Relaxed structures from a DFT study of Sb on Te's site at the intrinsic stacking fault on (111) in CdTe (F-43m)

They can include metastable forms and reference structures, such as a clean host or a free molecule. Learned potentials proposed many of the starting structures, and made any amorphous part.

A guest at one site (Cd60SbTe59, charge -1), relaxed in r2SCAN:
120
Lattice="13.9106 -8.0313 0 0 16.0625 0 0 0 18.9464" pbc="T T T"
Cd 6.955 -4.014 0.001
Cd 9.272 -0.001 0.001
Cd 11.591 4.017 0.001
Cd 0.001 8.031 0.001
Cd 4.635 8.031 0.001
Cd 9.274 8.03 0.001
Te 6.953 -4.013 2.84
Te 11.583 -4.01 2.817
Te 0.001 0.001 2.823
Te 4.635 0.002 2.823
Te 9.27 0.001 2.84
Te 2.318 4.014 2.823
Te 6.963 4.021 2.818
Te 11.594 4.018 2.84
Te 0.001 8.028 2.84
Te 4.635 8.028 2.84
Te 9.277 8.032 2.84
Te 2.318 12.037 2.817
Cd 9.274 -5.35 3.787
Cd 13.902 -5.349 3.773
Cd 6.946 -1.333 3.794
Cd 11.589 -1.341 3.787
Cd 4.646 2.683 3.775
Cd 9.272 2.681 3.787
Cd 2.318 6.682 3.794
Cd 6.958 6.69 3.787
Cd 11.601 6.698 3.794
Cd 0.003 10.708 3.787
Cd 4.633 10.708 3.787
Cd 2.318 14.714 3.773
Te 9.275 -5.352 6.622
Te 2.318 -1.331 6.592
Te 6.944 -1.331 6.629
Te 11.591 -1.342 6.622
Te 0.006 2.674 6.592
Te 4.627 2.673 6.593
Te 9.271 2.68 6.622
Te 2.318 6.68 6.629
Te 6.956 6.69 6.622
Te 11.603 6.7 6.629
Te 0.002 10.71 6.622
Te 4.633 10.71 6.622
Cd 11.611 -6.676 7.585
Cd 9.264 -2.671 7.574
Cd 13.906 -2.7 7.586
Cd 11.591 1.339 7.566
Cd 6.935 1.356 7.585
Cd 4.641 5.33 7.585
Cd 9.283 5.36 7.574
Cd 2.318 9.36 7.574
Cd 6.954 9.37 7.566
Cd 0.023 13.394 7.585
Cd 4.614 13.394 7.585
Cd 2.315 1.337 7.674
Te 11.579 -6.672 10.422
Te 9.263 -2.67 10.417
Te 13.887 -2.679 10.423
Sb 2.32 1.34 10.41
Te 11.592 1.339 10.409
Te 6.966 1.359 10.422
Te 4.66 5.355 10.422
Te 9.283 5.36 10.418
Te 2.317 9.358 10.417
Te 6.955 9.371 10.409
Te 0.013 13.367 10.422
Te 4.624 13.365 10.422
Cd 6.929 -1.325 11.333
Cd 2.32 -1.232 11.328
Cd 0.089 2.622 11.328
Cd 4.548 2.627 11.327
Cd 2.317 6.664 11.333
Cd 11.617 6.707 11.333
Cd 9.267 -5.35 11.358
Cd 11.588 -1.334 11.357
Cd 9.279 2.679 11.358
Cd 13.908 2.672 11.357
Cd 6.96 6.698 11.358
Cd 4.637 10.701 11.358
Te 9.269 -5.353 14.209
Te 13.898 -5.347 14.209
Te 6.947 -1.334 14.193
Te 11.588 -1.336 14.209
Te 4.647 2.684 14.208
Te 9.276 2.679 14.209
Te 13.909 2.674 14.209
Te 2.318 6.685 14.193
Te 6.957 6.695 14.209
Te 11.598 6.697 14.193
Te 4.637 10.705 14.209
Te 2.317 14.71 14.209
Cd 11.598 -6.688 15.149
Cd 4.629 -2.673 15.149
Cd 9.262 -2.67 15.14
Cd 2.317 1.338 15.117
Cd 6.947 1.343 15.148
Cd -0.001 5.347 15.148
Cd 4.636 5.346 15.148
Cd 9.284 5.361 15.14
Cd 2.318 9.357 15.14
Cd 0.005 13.389 15.148
Cd 11.591 1.339 15.155
Cd 6.954 9.37 15.155
Te 4.641 -2.679 17.994
Te 9.268 -2.674 17.986
Te 2.318 1.339 17.977
Te 6.959 1.336 17.994
Te 11.591 1.339 18
Te 0 5.359 17.994
Te 4.636 5.359 17.994
Te 9.278 5.357 17.987
Te 13.905 5.353 17.994
Te 2.318 9.364 17.987
Te 6.955 9.37 18.001
Te 11.587 9.367 17.994
Cd 11.589 -4.014 18.926
Cd 0.005 0.003 18.933
Cd 4.631 0.003 18.933
Cd 2.318 4.01 18.933
Cd 6.957 4.017 18.926
Cd 2.318 12.044 18.926

A guest at one site (Cd60SbTe59, charge -1), relaxed in r2SCAN:
120
Lattice="13.9106 -8.0313 0 0 16.0625 0 0 0 18.9464" pbc="T T T"
Cd 9.274 0 0.004
Cd 4.636 8.033 0.003
Cd 13.908 8.031 0.003
Te 6.954 -4.014 2.824
Te 11.592 -4.016 2.825
Te 4.636 0.001 2.826
Te 9.281 -0.005 2.846
Te 2.318 4.016 2.826
Te 6.954 4.016 2.825
Te 11.59 4.016 2.824
Te 0 8.031 2.825
Te 4.636 8.041 2.845
Te 9.272 8.031 2.824
Te 13.902 8.027 2.846
Te 2.317 12.048 2.824
Cd 9.273 -5.354 3.772
Cd 2.321 -1.338 3.774
Cd 6.951 -1.338 3.774
Cd 11.6 -1.343 3.786
Cd 0.002 2.68 3.774
Cd 4.636 2.677 3.779
Cd 9.271 2.68 3.773
Cd 2.316 6.69 3.774
Cd 6.955 6.69 3.773
Cd 11.583 6.688 3.785
Cd -0.001 10.709 3.772
Cd 4.636 10.718 3.785
Te 9.273 -5.354 6.614
Te 13.905 -5.35 6.612
Te 6.954 -1.344 6.612
Te 11.597 -1.342 6.625
Te 4.636 2.678 6.613
Te 9.277 2.681 6.612
Te 2.312 6.695 6.612
Te 6.959 6.695 6.612
Te 11.586 6.69 6.625
Te -0.001 10.709 6.614
Te 4.636 10.715 6.624
Te 2.318 14.719 6.612
Cd 11.592 -6.692 7.574
Cd 4.636 -2.67 7.588
Cd 9.272 -2.676 7.575
Cd 2.312 1.336 7.564
Cd 6.96 1.335 7.566
Cd 11.59 1.339 7.574
Cd 0.005 5.351 7.589
Cd 4.636 5.361 7.566
Cd 9.267 5.351 7.588
Cd 2.318 9.369 7.574
Cd 6.954 9.369 7.574
Cd 0 13.386 7.574
Te 11.592 -6.693 10.415
Te 4.636 -2.663 10.426
Te 9.272 -2.675 10.415
Te 2.324 1.343 10.388
Te 6.945 1.345 10.39
Te 11.589 1.338 10.415
Te 0.011 5.348 10.427
Te 4.636 5.344 10.389
Te 9.261 5.347 10.426
Te 2.318 9.369 10.415
Te 6.953 9.369 10.414
Te -0.001 13.387 10.415
Cd 9.272 -5.354 11.364
Cd 2.312 -1.314 11.381
Cd 6.96 -1.312 11.381
Cd 11.599 -1.343 11.366
Cd 0.017 2.66 11.381
Cd 9.253 2.659 11.381
Cd 13.909 2.677 11.364
Cd 2.343 6.686 11.38
Cd 6.93 6.685 11.38
Cd 11.583 6.688 11.365
Cd 4.636 10.718 11.365
Cd 4.632 2.676 11.477
Te 9.274 -5.354 14.207
Te 13.899 -5.375 14.218
Te 6.978 -1.339 14.218
Te 11.603 -1.344 14.209
Sb 4.639 2.677 14.213
Te 9.284 2.657 14.218
Te 2.33 6.712 14.218
Te 6.942 6.714 14.217
Te 11.58 6.686 14.208
Te 0 10.708 14.207
Te 4.636 10.722 14.208
Te 2.294 14.728 14.218
Cd 9.28 -2.679 15.148
Cd 4.635 -2.649 15.124
Cd 11.596 1.336 15.147
Cd 2.407 1.393 15.122
Cd 6.868 1.387 15.121
Cd 0.023 5.34 15.125
Cd 4.636 5.252 15.12
Cd 9.248 5.341 15.124
Cd 13.905 5.353 15.146
Cd 2.32 9.376 15.147
Cd 6.954 9.377 15.147
Cd 11.587 9.365 15.147
Te 4.636 -2.664 17.98
Te 9.281 -2.677 17.994
Te 2.297 1.327 17.998
Te 6.975 1.327 17.997
Te 11.596 1.331 17.994
Te 0.011 5.347 17.98
Te 9.261 5.347 17.979
Te 4.636 5.378 17.996
Te 13.901 5.354 17.993
Te 2.321 9.378 17.994
Te 6.95 9.378 17.993
Te 11.586 9.363 17.994
Cd 6.951 -4.005 18.925
Cd 11.603 -4.018 18.925
Cd 4.636 0.024 18.922
Cd 2.34 4.003 18.922
Cd 6.933 4.004 18.922
Cd 11.58 4.014 18.924
Cd 0.007 8.023 18.925
Cd 9.265 8.022 18.924
Cd 2.321 12.058 18.924

A guest at one site (Cd60SbTe59, charge -1), relaxed in r2SCAN:
120
Lattice="13.9106 -8.0313 0 0 16.0625 0 0 0 18.9464" pbc="T T T"
Cd 11.591 -4.013 0.002
Cd 0.008 0.005 0.007
Cd 9.265 0.005 0.007
Cd 13.907 -0.001 0.002
Cd 11.593 4.019 0.002
Cd 4.636 8.022 0.007
Cd 9.276 8.031 0.002
Cd 2.32 12.045 0.002
Cd 6.953 12.045 0.002
Te 6.951 -4.015 2.836
Te 11.593 -4.013 2.837
Te 0.011 0.007 2.842
Te 4.637 0.008 2.811
Te 9.262 0.007 2.842
Te 13.909 -0.002 2.836
Te 2.324 4.013 2.81
Te 6.948 4.012 2.811
Te 11.59 4.019 2.836
Te 4.637 8.018 2.842
Te 9.275 8.029 2.836
Te 2.321 12.047 2.837
Cd 9.273 -5.354 3.775
Cd 2.342 -1.331 3.795
Cd 6.932 -1.331 3.795
Cd 11.581 -1.332 3.783
Cd 0.017 2.694 3.795
Cd 9.255 2.694 3.794
Cd 2.313 6.67 3.795
Cd 6.961 6.669 3.795
Cd 11.603 6.7 3.783
Cd -0.001 10.709 3.775
Cd 4.636 10.696 3.783
Cd 4.635 2.678 3.884
Te 9.274 -5.354 6.614
Te 13.901 -5.369 6.628
Te 6.974 -1.339 6.628
Te 11.6 -1.343 6.622
Sb 4.637 2.676 6.615
Te 9.286 2.662 6.627
Te 2.327 6.71 6.628
Te 6.947 6.711 6.628
Te 11.584 6.688 6.622
Te 0 10.708 6.613
Te 4.637 10.718 6.622
Te 2.299 14.723 6.628
Cd 4.637 -2.652 7.546
Cd 2.407 1.39 7.528
Cd 6.869 1.392 7.525
Cd 0.021 5.342 7.546
Cd 4.638 5.25 7.525
Cd 9.252 5.343 7.546
Cd 9.276 -2.681 7.559
Cd 11.598 1.338 7.56
Cd 13.908 5.351 7.559
Cd 2.317 9.374 7.559
Cd 6.957 9.375 7.56
Cd 11.588 9.37 7.559
Te 11.589 -6.692 10.412
Te 4.636 -2.673 10.405
Te 9.274 -2.679 10.412
Te 2.306 1.332 10.41
Te 6.967 1.332 10.409
Te 11.594 1.34 10.412
Te 0.003 5.353 10.405
Te 4.636 5.369 10.409
Te 9.27 5.353 10.405
Te 2.316 9.372 10.412
Te 6.956 9.372 10.412
Te -0.001 13.384 10.412
Cd 11.596 -1.341 11.35
Cd 4.637 2.678 11.323
Cd 4.636 10.714 11.35
Cd 9.273 -5.354 11.362
Cd 2.318 -1.329 11.358
Cd 6.954 -1.329 11.358
Cd 0.007 2.673 11.358
Cd 9.265 2.673 11.358
Cd 2.326 6.688 11.358
Cd 6.946 6.688 11.358
Cd 11.587 6.69 11.35
Cd 0 10.709 11.362
Te 9.273 -5.354 14.212
Te 13.907 -5.351 14.208
Te 6.954 -1.342 14.208
Te 11.585 -1.335 14.201
Te 4.636 2.677 14.188
Te 9.276 2.68 14.208
Te 2.314 6.694 14.208
Te 6.958 6.694 14.208
Te 11.598 6.697 14.201
Te -0.001 10.709 14.212
Te 4.636 10.702 14.201
Te 2.319 14.721 14.208
Cd 13.903 -2.673 15.149
Cd 2.323 1.342 15.145
Cd 6.95 1.342 15.145
Cd 4.636 5.349 15.145
Cd 9.28 5.358 15.149
Cd 4.636 13.378 15.149
Cd 11.594 -6.691 15.159
Cd 9.271 -2.675 15.159
Cd 11.589 1.34 15.159
Cd 2.318 9.368 15.159
Cd 6.954 9.368 15.158
Cd 0.001 13.387 15.159
Te 11.595 -6.692 17.999
Te 9.271 -2.674 17.999
Te 13.902 -2.672 17.985
Te 2.32 1.34 17.984
Te 6.953 1.34 17.984
Te 11.588 1.34 17.999
Te 4.637 5.352 17.984
Te 9.282 5.359 17.985
Te 2.319 9.367 17.999
Te 6.954 9.367 17.999
Te 0.002 13.388 17.999
Te 4.637 13.376 17.985
Cd 4.637 -0.009 18.938
Cd 2.311 4.02 18.937
Cd 6.962 4.02 18.938

A guest at one site (Cd60SbTe59, charge -1), relaxed in r2SCAN:
120
Lattice="13.9106 -8.0313 0 0 16.0625 0 0 0 18.9464" pbc="T T T"
Te 6.961 -4.017 2.831
Te 11.601 -4.022 2.823
Te 4.655 -0.011 2.831
Te 9.277 -0.006 2.831
Te 2.317 4.038 2.831
Te 6.943 4.009 2.824
Te 11.582 4.014 2.832
Te 0.001 8.039 2.832
Te 4.633 8.039 2.832
Te 9.266 8.025 2.832
Te 13.889 8.02 2.831
Te 2.317 12.06 2.823
Cd 9.282 -5.356 3.765
Cd 2.317 -1.312 3.76
Cd 6.954 -1.339 3.782
Cd 11.598 -1.346 3.765
Cd 0.021 2.664 3.76
Cd 4.612 2.664 3.76
Cd 9.262 2.675 3.766
Cd 2.317 6.694 3.783
Cd 6.947 6.685 3.766
Cd 11.589 6.692 3.783
Cd 0.002 10.719 3.765
Cd 4.632 10.719 3.765
Te 9.274 -5.355 6.612
Te 2.317 -1.338 6.612
Te 6.963 -1.344 6.625
Te 11.593 -1.34 6.612
Te -0.001 2.677 6.612
Te 4.635 2.676 6.612
Te 9.271 2.676 6.613
Te 2.318 6.702 6.626
Te 6.953 6.692 6.613
Te 11.583 6.687 6.626
Te -0.001 10.71 6.613
Te 4.636 10.71 6.612
Cd 11.594 -6.694 7.563
Cd 4.635 -2.675 7.563
Cd 9.28 -2.681 7.574
Cd 2.317 1.338 7.571
Cd 6.951 1.338 7.563
Cd 11.591 1.338 7.565
Cd 9.266 5.35 7.575
Cd 0.001 5.352 7.563
Cd 4.634 5.351 7.564
Cd 2.318 9.377 7.575
Cd 6.954 9.37 7.565
Cd 0 13.388 7.563
Te 4.642 -2.679 10.406
Te 9.275 -2.678 10.418
Te 2.319 1.338 10.41
Te 6.959 1.335 10.406
Te 11.592 1.338 10.411
Te 0.001 5.359 10.406
Te 4.636 5.359 10.407
Te 9.272 5.353 10.419
Te 13.905 5.352 10.406
Te 2.318 9.371 10.419
Te 6.955 9.369 10.411
Te 11.588 9.366 10.406
Cd 13.904 -5.351 11.362
Cd 6.954 -1.338 11.377
Cd 11.595 -1.339 11.372
Cd 4.643 2.68 11.364
Cd 9.272 2.674 11.372
Cd 13.909 2.679 11.373
Cd 2.318 6.691 11.378
Cd 6.952 6.692 11.373
Cd 11.593 6.693 11.377
Cd 4.638 10.711 11.372
Cd 9.275 10.705 11.372
Cd 2.318 14.716 11.362
Te 9.274 -5.354 14.211
Te 2.318 -1.331 14.187
Te 6.945 -1.332 14.215
Te 11.592 -1.34 14.211
Te 0.005 2.674 14.187
Te 4.629 2.673 14.189
Te 9.272 2.678 14.211
Te 2.318 6.681 14.216
Te 6.954 6.691 14.212
Te 11.602 6.699 14.216
Te 0 10.709 14.212
Te 4.635 10.71 14.211
Cd 11.609 -6.677 15.172
Cd 9.264 -2.672 15.156
Cd 13.906 -2.7 15.172
Cd 11.591 1.338 15.155
Cd 6.937 1.355 15.172
Cd 4.641 5.33 15.172
Cd 9.283 5.36 15.156
Cd 2.318 9.359 15.156
Cd 6.954 9.37 15.154
Cd 0.022 13.393 15.172
Cd 4.614 13.393 15.171
Cd 2.316 1.338 15.263
Te 4.655 -2.677 18.004
Te 9.281 -2.681 17.995
Sb 2.317 1.339 17.995
Te 6.964 1.322 18.004
Te 11.592 1.339 17.992
Te 9.264 5.349 17.995
Te 0.008 5.371 18.004
Te 4.627 5.372 18.005
Te 13.89 5.355 18.004
Te 2.317 9.381 17.996
Te 6.954 9.37 17.992
Te 11.58 9.354 18.004
Cd 6.958 -4.017 18.931
Cd 11.611 -4.027 18.916
Cd 9.277 -0.001 18.931
Cd 0.088 0.053 18.902
Cd 4.547 0.051 18.901
Cd 2.318 3.914 18.901
Cd 6.933 4.004 18.917
Cd 11.587 4.014 18.931
Cd 0 8.036 18.931
Cd 4.636 8.037 18.932
Cd 9.269 8.028 18.931
Cd 2.317 12.072 18.916

A guest at one site (Cd60SbTe59, charge -1), relaxed in r2SCAN:
120
Lattice="13.9106 -8.0313 0 0 16.0625 0 0 0 18.9464" pbc="T T T"
Cd 11.587 -4.039 0.011
Cd 4.618 0.016 0.01
Cd 2.323 3.992 0.011
Cd 11.615 4.023 0.011
Cd 9.291 8.048 0.011
Cd 2.295 12.055 0.01
Cd 0 0.001 0.101
Te 6.962 -4.02 2.834
Te 11.599 -3.998 2.843
Sb -0.001 0.001 2.832
Te 4.645 -0.016 2.842
Te 9.273 0 2.829
Te 2.308 4.033 2.843
Te 6.945 4.011 2.835
Te 11.572 4.015 2.843
Te -0.001 8.042 2.835
Te 4.636 8.032 2.829
Te 9.261 8.016 2.843
Te 2.336 12.047 2.842
Cd 13.909 -5.456 3.738
Cd 2.228 -1.287 3.739
Cd 11.679 6.745 3.737
Cd 9.293 -5.365 3.756
Cd 6.957 -1.339 3.768
Cd 11.591 -1.334 3.769
Cd 4.614 2.665 3.755
Cd 9.269 2.675 3.769
Cd 13.909 2.702 3.756
Cd 2.318 6.698 3.768
Cd 6.95 6.691 3.769
Cd 4.639 10.707 3.768
Te 9.283 -5.359 6.61
Te 2.337 -1.349 6.616
Te 6.959 -1.345 6.616
Te 11.595 -1.33 6.616
Te -0.001 2.701 6.616
Te 4.626 2.672 6.61
Te 9.264 2.677 6.616
Te 2.314 6.701 6.616
Te 6.949 6.686 6.617
Te 11.571 6.682 6.615
Te -0.001 10.721 6.61
Te 4.644 10.708 6.616
Cd 11.614 -6.705 7.549
Cd 2.295 1.327 7.549
Cd 13.909 5.381 7.549
Cd 4.637 -2.677 7.574
Cd 9.28 -2.682 7.555
Cd 6.945 1.335 7.555
Cd 11.592 1.349 7.555
Cd 4.628 5.349 7.555
Cd -0.001 5.356 7.574
Cd 9.273 5.355 7.574
Cd 2.316 9.38 7.555
Cd 6.963 9.367 7.555
Te 11.592 -6.692 10.405
Te 4.643 -2.68 10.422
Te 9.275 -2.674 10.407
Te 2.318 1.339 10.405
Te 6.956 1.336 10.407
Te 11.589 1.34 10.407
Te 0 5.362 10.422
Te 4.634 5.357 10.407
Te 9.267 5.351 10.422
Te 2.321 9.371 10.407
Te 6.954 9.367 10.407
Te -0.001 13.386 10.405
Cd 9.274 -5.354 11.353
Cd 2.317 -1.338 11.358
Cd 6.959 -1.338 11.369
Cd 11.59 -1.335 11.369
Cd 0 2.677 11.358
Cd 4.636 2.677 11.353
Cd 9.271 2.674 11.369
Cd 2.32 6.697 11.369
Cd 6.951 6.693 11.369
Cd 11.592 6.693 11.358
Cd -0.001 10.71 11.353
Cd 4.638 10.706 11.369
Te 9.265 -5.349 14.195
Te 2.316 -1.337 14.2
Te 6.953 -1.336 14.213
Te 11.592 -1.341 14.213
Te 0 2.675 14.201
Te 4.646 2.682 14.195
Te 9.277 2.678 14.213
Te 2.319 6.69 14.213
Te 6.958 6.695 14.213
Te 11.594 6.694 14.201
Te 0 10.698 14.195
Te 4.634 10.709 14.213
Cd 11.583 -6.687 15.152
Cd 4.629 -2.673 15.166
Cd 9.271 -2.678 15.163
Cd 2.328 1.344 15.152
Cd 6.956 1.342 15.163
Cd 11.595 1.337 15.163
Cd 0 5.346 15.167
Cd 4.64 5.353 15.163
Cd 9.281 5.359 15.167
Cd 2.316 9.368 15.164
Cd 6.955 9.373 15.163
Cd 0 13.375 15.152
Te 11.598 -6.697 17.973
Te 4.625 -2.671 18.002
Te 9.273 -2.68 17.998
Te 2.312 1.335 17.972
Te 6.953 1.341 17.998
Te 11.595 1.34 17.998
Te 0 5.342 18.002
Te 4.637 5.351 17.998
Te 9.284 5.361 18.002
Te 2.315 9.371 17.998
Te 6.957 9.372 17.998
Te -0.001 13.394 17.973
Cd 6.944 -4.009 18.943
Cd 9.273 0 18.937
Cd 6.965 4.022 18.943
Cd 0 8.019 18.943
Cd 4.637 8.032 18.937
